Relaxed surfaces of C3Hf4ZnBi (P21/m)

Miller indices refer to the conventional cell with roughly a = 5.7 Å, b = 3.3 Å, c = 15.2 Å, beta = 97.2°. A slab's termination, or an adsorbate's site, needn't be the most stable one. Unless it was free, the lattice is the bulk crystal's, which may come from another functional.

A (001) slab (2 Bi, 6 C, 8 Hf and 2 Zn atoms), relaxed in r2SCAN:
18
Lattice="3.3211 0 0 0 5.7351 0 0 0 27.5675" pbc="T T F"
Bi 0.83 5.326 7.371
Zn 2.491 2.252 7.84
Hf 0.83 1.427 9.94
Hf 2.491 4.298 9.898
C 2.491 0.469 11.064
C 0.83 3.354 11.057
Hf 2.491 2.396 12.502
Hf 0.83 5.251 12.498
C 0.83 1.436 13.782
C 2.491 4.299 13.785
Hf 2.491 0.484 15.069
Hf 0.83 3.339 15.065
C 2.491 2.381 16.51
C 0.83 5.266 16.504
Hf 2.491 4.308 17.628
Hf 0.83 1.437 17.669
Zn 0.83 3.483 19.728
Bi 2.491 0.409 20.196

A (11-1) slab (8 Bi, 24 C, 32 Hf and 8 Zn atoms), relaxed in r2SCAN with the first 32 atoms held:
72
Lattice="6.6272 0 0 3.2483 15.2329 0 0 0 28.3258" pbc="T T F"
Hf 4.071 14.379 11.946
Hf 7.379 14.37 11.944
Hf 2.462 4.352 12.255
Hf 5.806 4.373 12.27
Zn 4.04 9.649 12.516
Bi 7.433 9.415 12.592
C 2.475 0.534 12.737
C 5.787 0.531 12.737
Bi 4.077 6.883 12.882
Zn 7.47 6.649 12.958
Hf 5.704 11.925 13.204
Hf 9.048 11.946 13.219
Hf 0.812 1.918 13.528
Hf 4.131 1.928 13.53
C 4.067 13.188 14.025
C 7.37 13.167 14.021
C 2.476 3.485 14.304
C 5.779 3.465 14.301
Hf 5.715 14.724 14.796
Hf 9.034 14.734 14.798
Hf 4.142 4.728 15.122
Hf 7.425 4.707 15.107
Bi 5.769 9.77 15.444
Zn 2.376 10.004 15.368
C 0.81 0.889 15.589
C 4.123 0.886 15.589
Bi 2.413 7.238 15.734
Zn 5.806 7.003 15.81
Hf 4.04 12.28 16.056
Hf 7.384 12.301 16.071
Hf 2.466 2.283 16.382
Hf 5.774 2.273 16.38
Hf 9.033 11.541 7.575
Hf 5.718 11.365 7.783
C 4.087 12.659 8.248
C 7.354 12.644 8.265
Bi 2.705 9.125 9.027
Hf 5.733 14.079 9.258
Hf 9.039 14.088 9.277
C 0.821 0.258 9.902
C 4.133 0.26 9.898
Zn 5.717 9.242 9.988
Bi 5.924 6.51 10.053
Hf 7.402 11.568 10.348
Hf 4.071 11.609 10.358
Zn 1.98 6.995 10.652
Hf 2.476 1.59 10.788
Hf 5.79 1.596 10.789
C 5.737 12.879 11.175
C 9.037 12.887 11.173
C 0.82 3.101 11.508
C 4.124 3.121 11.514
C 5.722 13.532 16.812
C 9.026 13.552 16.818
C 0.809 3.766 17.152
C 4.109 3.774 17.151
Hf 4.056 15.057 17.537
Hf 7.37 15.063 17.538
Zn 7.866 9.657 17.674
Hf 5.775 5.044 17.968
Hf 2.443 5.085 17.978
Zn 4.128 7.411 18.337
Bi 3.921 10.143 18.273
C 2.464 1.16 18.427
C 5.776 1.161 18.424
Hf 0.807 2.564 19.049
Hf 4.112 2.574 19.068
Bi 7.141 7.528 19.299
C 2.492 4.008 20.06
C 5.758 3.993 20.078
Hf 4.128 5.288 20.542
Hf 7.44 5.111 20.751

A (101) slab (6 Bi, 18 C, 24 Hf and 6 Zn atoms), relaxed in r2SCAN:
54
Lattice="3.3211 0 0 0 16.972 0 0 0 29.4021" pbc="T T F"
Hf 2.491 10.355 7.625
Zn 0.83 7.989 7.681
C 0.83 11.714 7.913
Hf 2.491 13.425 8.289
C 0.83 14.965 8.385
Bi 0.83 5.283 8.7
Hf 2.491 16.521 8.726
C 0.83 1.238 8.801
Hf 2.491 2.643 9.062
Hf 0.83 11.525 10.205
Bi 2.491 8.924 10.251
C 2.491 13.019 10.471
Hf 0.83 14.688 10.73
C 2.491 16.285 10.918
Hf 0.83 0.871 11.176
C 2.491 2.601 11.283
Zn 2.491 6.36 11.32
Hf 0.83 4.032 11.605
Hf 2.491 12.851 12.7
Zn 0.83 10.514 12.891
C 0.83 14.313 13.052
Hf 2.491 16.006 13.221
C 0.83 0.642 13.443
Hf 2.491 2.214 13.679
C 0.83 3.937 13.817
Bi 0.83 7.989 13.947
Hf 2.491 5.391 14.109
Hf 0.83 14.188 15.293
Bi 2.491 11.59 15.455
C 2.491 15.642 15.585
Hf 0.83 0.393 15.724
C 2.491 1.966 15.959
Hf 0.83 3.573 16.181
C 2.491 5.266 16.35
Zn 2.491 9.065 16.511
Hf 0.83 6.729 16.702
Hf 2.491 15.547 17.797
C 0.83 0.007 18.119
Zn 0.83 13.219 18.082
Hf 2.491 1.736 18.227
C 0.83 3.295 18.484
Hf 2.491 4.891 18.672
C 0.83 6.561 18.931
Hf 2.491 8.055 19.197
Bi 0.83 10.656 19.151
Hf 0.83 16.937 20.34
C 2.491 1.37 20.601
Hf 0.83 3.058 20.677
Bi 2.491 14.296 20.702
C 2.491 4.615 21.017
Hf 0.83 6.155 21.113
C 2.491 7.866 21.489
Zn 2.491 11.59 21.721
Hf 0.83 9.224 21.777

A (110) slab (8 Bi, 24 C, 32 Hf and 8 Zn atoms), relaxed in r2SCAN with the first 40 atoms held:
72
Lattice="6.6272 0 0 -1.7146 15.1489 0 0 0 29.8676" pbc="T T F"
Zn 2.507 5.871 12
Bi 5.741 6.115 11.97
Zn -0.923 8.901 12.132
Bi 2.47 8.657 12.162
Hf 2.416 13.645 12.458
Hf -0.892 13.654 12.462
C 0.816 2.491 12.72
C 4.14 2.511 12.727
Hf 0.741 11.007 13.236
Hf 4.085 11.024 13.254
C 0.76 14.868 13.5
C 4.072 14.865 13.499
Hf 2.462 3.559 13.745
Hf 5.806 3.577 13.764
C -0.896 12.093 14.28
C 2.407 12.073 14.272
Hf 0.812 0.93 14.538
Hf 4.131 0.939 14.541
Bi 4.077 5.927 14.838
Zn 0.843 5.683 14.868
Bi 0.806 8.469 15.03
Zn 4.04 8.713 14.999
Hf 0.752 13.457 15.326
Hf 4.071 13.466 15.33
C 2.476 2.322 15.595
C 5.779 2.303 15.588
Hf -0.923 10.818 16.103
Hf 2.421 10.836 16.122
C -0.904 14.679 16.368
C 2.408 14.677 16.367
Hf 0.798 3.371 16.613
Hf 4.142 3.389 16.632
C 0.742 11.885 17.14
C 4.067 11.904 17.148
Hf 5.774 0.741 17.406
Hf 2.466 0.75 17.409
Zn 5.806 5.494 17.736
Bi 2.413 5.738 17.706
Bi -0.858 8.28 17.897
Zn 2.376 8.524 17.867
Hf 4.073 11.726 7.603
Hf 0.722 11.435 7.832
C 2.371 12.612 8.529
C -0.887 12.682 8.504
Bi 4.465 9.066 8.607
Hf 0.767 13.873 9.757
Hf 4.074 13.879 9.783
Zn 0.668 9.11 9.857
Hf 2.451 11.198 10.372
Hf -0.92 11.261 10.403
C -0.894 15.128 10.66
C 2.413 15.129 10.654
C 0.77 12.338 11.421
C 4.064 12.353 11.427
Hf 2.476 1.136 11.776
Hf 5.789 1.141 11.782
Hf -0.906 13.254 18.086
Hf 2.407 13.26 18.091
C 0.818 2.043 18.44
C 4.113 2.058 18.446
C 0.755 14.415 19.214
C 4.062 14.416 19.207
Hf 5.803 3.134 19.464
Hf 2.432 3.197 19.496
Zn 4.215 5.285 20.01
Hf 0.808 0.516 20.084
Hf 4.116 0.523 20.111
C 2.512 1.783 21.339
Bi 0.418 5.33 21.26
C 5.769 1.714 21.363
Hf 4.161 2.96 22.036
Hf 0.809 2.669 22.265

A (21-3) slab (10 Bi, 30 C, 40 Hf and 10 Zn atoms), relaxed in r2SCAN:
90
Lattice="8.7755 0 0 -0.0606 15.9254 0 0 0 25.2797" pbc="T T F"
Hf 3.724 4.38 7.755
Zn 2.044 6.719 7.803
C 5.476 3.295 7.9
Bi 4.919 7.124 8.043
Hf 7.338 1.875 8.117
C 0.372 0.523 8.166
Hf 5.777 12.485 8.342
Hf 2.166 15.138 8.32
Bi 7.902 10.161 8.373
C 4.035 13.676 8.388
Hf 6.645 4.796 8.841
C 8.475 3.516 8.89
C 3.403 0.736 9.122
Hf 1.532 2.102 9.138
Zn 7.964 7.418 9.227
Hf 0.104 12.75 9.388
C 7.008 13.833 9.376
Hf 5.167 15.335 9.363
C 2.844 3.949 9.73
Hf 0.932 5.12 9.748
Zn 1.845 10.607 9.72
C 6.57 1.129 10.03
Hf 4.703 2.46 9.972
Hf 8.356 15.72 10.172
Hf 3.281 13.005 10.292
C 1.453 14.284 10.253
Bi 2.265 7.963 10.496
Bi 5.28 10.694 10.665
Hf 4.104 5.518 10.779
C 5.967 4.303 10.878
C 0.922 1.506 11.14
Hf 7.822 2.849 11.074
Zn 5.436 7.982 11.112
Hf 2.787 0.15 11.293
C 4.585 14.61 11.376
Hf 6.474 13.407 11.505
Zn 8.316 11.172 11.552
Hf 7.206 5.885 11.81
C 0.334 4.702 11.88
Hf 2.193 3.225 12.046
C 4.061 1.881 12.126
Hf 5.928 0.535 12.275
Bi 8.303 8.606 12.367
Hf 0.824 13.76 12.395
C 7.74 14.973 12.402
C 3.443 5.051 12.878
Hf 1.584 6.264 12.884
Bi 2.88 11.418 12.913
Hf 5.316 3.563 13.005
Hf 0.276 0.873 13.234
C 7.183 2.217 13.154
C 2.074 15.321 13.399
Hf 3.977 14.139 13.469
Zn 2.867 8.851 13.728
Hf 4.71 6.616 13.775
C 6.598 5.414 13.904
Hf 8.457 3.948 13.986
C 1.546 2.592 14.139
Hf 3.422 1.249 14.205
Zn 5.747 12.042 14.168
C 5.216 15.721 14.402
Hf 7.079 14.506 14.501
Bi 5.904 9.329 14.614
Bi 0.143 12.061 14.784
C 0.955 5.74 15.026
Hf 7.902 7.018 14.988
Hf 2.828 4.303 15.107
C 4.675 2.969 15.249
Hf 6.541 1.638 15.307
C 8.4 0.149 15.55
Hf 1.476 14.904 15.532
Zn 0.563 9.416 15.56
Hf 6.016 4.689 15.916
C 4.176 6.19 15.904
Hf 2.304 7.273 15.892
Hf 0.937 1.997 16.141
Zn 3.22 12.606 16.053
C 7.841 3.362 16.158
C 2.769 0.582 16.39
Hf 4.538 15.227 16.439
C 7.148 6.348 16.891
Hf 5.407 7.538 16.937
Bi 3.281 9.862 16.907
Hf 0.242 4.885 16.96
C 2.096 3.575 17.114
Hf 3.906 2.223 17.163
Bi 6.264 12.899 17.237
C 5.768 0.803 17.38
Zn 0.364 13.304 17.476
Hf 7.46 15.644 17.525

A (203) slab (10 Bi, 30 C, 40 Hf and 10 Zn atoms), relaxed in r2SCAN:
90
Lattice="3.3211 0 0 0 36.9066 0 0 0 27.5916" pbc="T T F"
Bi 0.83 4.79 7.339
C 0.83 0.702 7.99
Hf 2.491 29.695 7.97
Hf 2.491 2.135 8.057
C 0.83 31.078 8.093
C 0.83 34.34 8.077
Hf 2.491 32.807 8.22
Hf 2.491 35.923 8.174
Zn 0.83 27.367 8.305
Zn 2.491 5.963 9.648
Bi 0.83 24.846 9.618
Hf 2.491 12.974 10.219
C 2.491 2.38 10.251
Hf 0.83 3.832 10.341
C 0.83 14.354 10.348
C 0.83 17.607 10.341
C 0.83 20.871 10.261
Hf 2.491 22.302 10.329
Hf 0.83 0.67 10.394
Hf 2.491 19.197 10.441
Hf 0.83 31.211 10.395
C 2.491 32.719 10.447
Hf 0.83 34.404 10.444
C 2.491 36.004 10.377
Zn 0.83 10.663 10.527
Hf 2.491 16.077 10.477
Bi 2.491 28.656 10.753
Bi 0.83 8.162 11.904
Zn 2.491 26.281 12.077
C 0.83 4.111 12.529
C 2.491 22.564 12.54
Hf 2.491 5.602 12.563
C 2.491 19.263 12.647
Hf 0.83 24.045 12.648
C 0.83 0.793 12.662
Hf 2.491 2.383 12.655
Hf 0.83 14.47 12.652
C 2.491 15.983 12.71
Hf 0.83 17.676 12.7
Hf 0.83 20.86 12.657
Hf 2.491 32.881 12.688
Hf 2.491 36.075 12.696
C 0.83 34.381 12.795
Bi 2.491 11.923 13.008
Zn 0.83 30.641 13.239
Zn 2.491 9.555 14.352
Bi 0.83 28.273 14.584
C 2.491 5.815 14.796
Hf 0.83 0.906 14.937
C 2.491 2.496 14.93
Hf 0.83 4.121 14.895
Hf 0.83 7.315 14.904
Hf 2.491 16.151 14.944
Hf 2.491 19.336 14.935
C 0.83 20.932 14.944
Hf 2.491 22.52 14.892
C 0.83 24.213 14.882
Hf 2.491 25.726 14.94
Hf 0.83 34.594 15.029
C 0.83 17.632 15.052
C 2.491 36.085 15.063
Zn 0.83 13.915 15.515
Bi 2.491 32.034 15.688
Bi 0.83 11.54 16.838
Hf 2.491 5.792 17.148
C 0.83 7.477 17.145
Hf 0.83 24.119 17.115
Zn 2.491 29.533 17.064
Hf 2.491 2.62 17.198
C 0.83 4.192 17.215
Hf 2.491 8.985 17.196
Hf 0.83 20.999 17.15
C 2.491 25.842 17.244
C 0.83 0.909 17.341
Hf 0.83 17.894 17.262
C 2.491 19.325 17.331
C 2.491 22.589 17.25
Hf 2.491 36.364 17.251
Hf 0.83 27.222 17.373
Zn 0.83 34.233 17.943
Bi 2.491 15.35 17.973
Zn 2.491 12.829 19.287
Hf 0.83 4.273 19.418
Hf 0.83 7.389 19.372
Hf 0.83 1.155 19.535
C 2.491 5.856 19.515
C 2.491 9.118 19.499
C 2.491 2.587 19.602
Hf 0.83 10.501 19.621
Bi 2.491 35.406 20.252

A (21-3) slab (10 Bi, 30 C, 40 Hf and 10 Zn atoms), relaxed in r2SCAN:
90
Lattice="8.7755 0 0 -0.0606 15.9254 0 0 0 25.0374" pbc="T T F"
Bi 1.603 9.406 7.408
C 2.323 3.067 7.783
Hf 0.662 4.227 7.75
C 6.01 0.299 8.002
Hf 4.214 1.635 7.996
Hf 2.548 12.162 8.14
C 0.851 13.447 8.204
Hf 7.792 14.881 8.151
Zn 1.737 6.902 8.512
Zn 4.394 9.942 8.506
C 5.34 3.276 8.82
Hf 3.513 4.534 8.798
Bi 4.926 7.184 8.949
C 0.262 0.474 8.976
Hf 7.174 1.838 9.013
C 3.895 13.543 9.126
Hf 5.693 12.362 9.21
Hf 2.031 15.053 9.172
Bi 7.826 10.017 9.279
C 8.493 3.682 9.619
Hf 6.592 4.85 9.746
C 3.428 0.847 9.877
Hf 1.567 2.159 9.86
Hf 5.207 15.394 9.978
Hf 0.16 12.747 10.12
C 7.06 13.943 10.052
Zn 1.9 10.469 10.23
Zn 7.785 7.43 10.354
Hf 0.939 5.211 10.739
C 2.839 4.042 10.823
C 6.562 1.191 11.004
Hf 4.689 2.547 10.967
Hf 8.368 15.779 11.135
Hf 3.317 13.041 11.212
C 1.457 14.304 11.183
Bi 2.206 7.944 11.285
Bi 5.279 10.685 11.615
C 5.98 4.347 11.818
Hf 4.116 5.605 11.798
C 0.93 1.552 11.997
Hf 7.831 2.888 11.969
Hf 2.8 0.176 12.114
Hf 6.467 13.45 12.212
C 4.579 14.63 12.194
Zn 5.441 8.08 12.479
Zn 8.257 11.261 12.559
C 0.342 4.71 12.843
Hf 7.23 5.89 12.825
Hf 2.183 3.239 12.923
C 4.052 1.863 13.04
Hf 5.927 0.527 13.068
Hf 0.805 13.736 13.239
C 7.717 14.993 13.219
Bi 8.418 8.655 13.423
Hf 1.605 6.299 13.826
Bi 2.716 11.396 13.752
Hf 5.329 3.561 13.903
C 3.464 5.036 13.854
C 7.196 2.224 14.034
Hf 0.293 0.868 14.07
C 2.083 15.298 14.215
Hf 3.982 14.129 14.298
Zn 5.912 11.91 14.684
Zn 3.022 8.872 14.807
Hf 4.762 6.593 14.917
C 6.637 5.398 14.985
Hf 8.49 3.946 15.06
Hf 3.415 1.256 15.178
C 1.554 2.568 15.16
Hf 7.105 14.491 15.291
C 5.205 15.659 15.419
Hf 8.004 6.979 15.827
Bi 5.871 9.323 15.759
Hf 2.891 4.287 15.866
C 1.027 5.798 15.912
Hf 6.584 1.577 16.025
C 4.721 2.941 16.061
Bi -0.004 12.156 16.088
C 8.418 0.139 16.217
Hf 1.409 14.806 16.239
Zn 0.527 9.399 16.532
Zn 3.185 12.438 16.525
C 4.071 5.893 16.834
Hf 5.905 4.46 16.886
Hf 2.374 7.178 16.897
Hf 0.768 1.78 17.042
C 7.748 3.116 17.035
C 2.659 0.348 17.254
Hf 4.26 15.113 17.287
Bi 3.318 9.934 17.629

A (21-1) slab (10 Bi, 30 C, 40 Hf and 10 Zn atoms), relaxed in r2SCAN:
90
Lattice="8.7755 0 0 -3.8086 15.1312 0 0 0 26.5633" pbc="T T F"
Bi 0.57 8.912 7.809
Hf 3.716 10.999 7.754
C 2.177 12.322 7.987
Hf 0.298 13.649 8.352
C -1.549 14.985 8.554
Hf -1.702 10.979 8.735
Hf 0.448 1.167 8.89
C 5.169 12.043 8.913
C 7.394 2.575 9.068
Zn -0.216 6.601 9.109
Hf 5.627 3.695 9.303
Bi 3.851 6.1 9.388
Hf 3.32 13.581 9.381
C 1.479 14.902 9.549
Zn 3.054 8.756 9.645
Hf 1.47 11.083 9.712
Hf 3.415 1.067 9.925
C -0.425 12.253 9.948
C 1.574 2.525 10.112
Hf -2.286 13.682 10.254
Hf -0.272 3.803 10.375
Zn 6.497 5.969 10.527
Bi 6.566 8.757 10.514
C 4.655 15.035 10.51
Hf 6.593 1.184 10.826
Hf 4.594 11.093 10.834
C 4.73 2.65 11.003
C 2.742 12.336 11.125
Hf 2.856 3.814 11.33
Zn 0.846 9.009 11.534
Hf 0.863 13.741 11.462
C -0.996 15.072 11.688
Bi 1.12 6.282 11.787
Hf -1.033 11.212 11.941
Hf 0.938 1.273 11.994
C 7.866 2.742 12.236
C -2.907 12.367 12.194
Hf 5.963 3.857 12.455
Hf 4.019 13.82 12.494
Zn 4.115 6.073 12.615
C 5.958 0.028 12.738
Bi 4.119 8.849 12.929
Hf 2.108 11.255 12.948
Hf 4.086 1.328 13.043
C 2.217 2.804 13.263
C 0.236 12.423 13.3
Hf -1.632 13.9 13.52
Hf 0.345 3.972 13.616
Bi 7.11 6.379 13.634
C 0.304 0.068 13.826
Zn -1.662 9.155 13.949
Hf 7.209 1.407 14.069
Hf 5.265 11.37 14.108
C 3.362 12.485 14.327
C 5.36 2.86 14.37
Hf 3.486 4.015 14.623
Hf 1.515 13.955 14.569
Bi 1.333 8.946 14.776
C 3.449 0.156 14.875
Zn 1.607 6.218 15.03
Hf 1.59 1.486 15.101
Hf -0.403 11.414 15.234
C -0.289 2.892 15.438
C -2.277 12.577 15.56
Hf 6.635 4.134 15.729
Hf 4.636 14.044 15.737
Bi 4.663 6.47 16.05
Zn 4.731 9.258 16.036
C 6.574 0.192 16.053
Hf 2.725 11.425 16.188
Hf 4.739 1.545 16.309
C 0.88 12.703 16.451
C 2.878 2.975 16.615
Hf -0.962 14.16 16.638
Hf 0.984 4.145 16.852
Zn -0.601 6.471 16.918
C 0.974 0.325 17.014
Hf 7.908 1.647 17.182
Bi -1.398 9.128 17.175
Hf 5.602 11.533 17.261
Zn 2.669 8.627 17.454
C 3.835 12.652 17.495
C 6.06 3.184 17.651
Hf 2.005 14.06 17.673
Hf 4.155 4.248 17.828
C 4.002 0.242 18.01
Hf 2.155 1.579 18.211
C 0.276 2.905 18.577
Hf 7.513 4.229 18.81
Bi 1.883 6.316 18.755

A (102) slab (6 Bi, 18 C, 24 Hf and 6 Zn atoms), relaxed in r2SCAN:
54
Lattice="3.3211 0 0 0 20.2348 0 0 0 28.264" pbc="T T F"
Bi 0.83 4.356 7.381
Hf 2.491 1.79 8.372
C 0.83 0.358 8.458
Hf 2.491 18.938 8.819
C 0.83 17.353 8.891
Hf 2.491 15.845 9.196
Hf 2.491 12.728 9.295
C 0.83 14.112 9.255
Zn 2.491 5.767 9.556
Zn 0.83 10.466 9.86
C 2.491 2.264 10.528
Hf 0.83 3.717 10.465
Hf 0.83 0.58 10.851
C 2.491 19.25 11.001
Hf 0.83 17.667 11.238
C 2.491 15.995 11.42
Hf 0.83 14.491 11.532
Bi 0.83 8.174 11.558
Bi 2.491 11.992 12.182
Hf 2.491 5.706 12.488
C 0.83 4.221 12.612
Hf 2.491 2.52 12.919
C 0.83 0.941 13.094
Hf 2.491 19.565 13.3
Hf 2.491 16.389 13.631
C 0.83 17.892 13.579
Zn 2.491 9.833 13.852
Zn 0.83 14.215 14.412
Hf 0.83 7.659 14.633
C 2.491 6.156 14.685
Hf 0.83 4.483 14.964
C 2.491 2.872 15.17
Hf 0.83 1.293 15.345
C 2.491 19.826 15.652
Hf 0.83 18.341 15.776
Bi 0.83 12.055 16.082
Hf 2.491 9.556 16.732
Bi 2.491 15.874 16.706
C 0.83 8.052 16.844
Hf 2.491 6.38 17.026
C 0.83 4.797 17.263
Hf 2.491 3.233 17.413
C 0.83 1.548 17.736
Hf 2.491 0.095 17.799
Zn 2.491 13.581 18.404
Zn 0.83 18.281 18.708
C 2.491 9.935 19.009
Hf 0.83 11.319 18.969
Hf 0.83 8.202 19.068
Hf 0.83 5.11 19.445
C 2.491 6.694 19.373
C 2.491 3.454 19.806
Hf 0.83 2.022 19.892
Bi 2.491 19.691 20.883

A (103) slab (6 Bi, 18 C, 24 Hf and 6 Zn atoms), relaxed in r2SCAN:
54
Lattice="3.3211 0 0 0 24.426 0 0 0 28.9389" pbc="T T F"
Bi 0.83 3.481 7.392
Hf 2.491 1.128 8.818
C 0.83 24.159 9.157
Zn 2.491 5.27 9.283
Hf 2.491 22.587 9.807
C 0.83 21.042 10.17
Hf 0.83 3.407 10.537
Bi 0.83 8.064 10.791
Hf 2.491 19.609 10.757
C 2.491 1.983 10.854
C 0.83 17.93 11.155
Hf 0.83 0.381 11.469
Hf 2.491 16.592 11.514
C 2.491 23.294 11.895
Hf 2.491 5.721 12.183
Zn 0.83 14.495 12.434
Hf 0.83 21.778 12.413
C 0.83 4.272 12.565
Zn 2.491 9.861 12.761
C 2.491 20.178 12.908
Hf 2.491 2.651 13.164
Hf 0.83 18.719 13.32
C 0.83 1.129 13.614
Hf 0.83 7.959 13.935
Hf 2.491 24.013 14.102
C 2.491 6.505 14.278
Bi 0.83 12.511 14.397
Bi 2.491 16.42 14.542
C 0.83 22.425 14.661
Hf 0.83 4.917 14.836
Hf 2.491 20.971 15.003
C 2.491 3.376 15.325
Hf 2.491 10.212 15.619
Hf 0.83 1.854 15.775
C 0.83 8.752 16.031
Zn 0.83 19.07 16.178
C 2.491 0.232 16.374
Hf 2.491 7.152 16.526
Zn 2.491 14.436 16.505
Hf 0.83 23.21 16.756
C 0.83 5.637 17.044
Hf 0.83 12.339 17.425
Hf 2.491 4.124 17.47
C 2.491 11.001 17.784
C 0.83 2.522 18.085
Bi 2.491 20.867 18.148
Hf 0.83 9.321 18.181
Hf 2.491 1.098 18.401
C 2.491 7.889 18.769
Hf 0.83 6.344 19.132
Zn 0.83 23.661 19.656
C 2.491 4.772 19.781
Hf 0.83 3.377 20.121
Bi 2.491 1.024 21.547
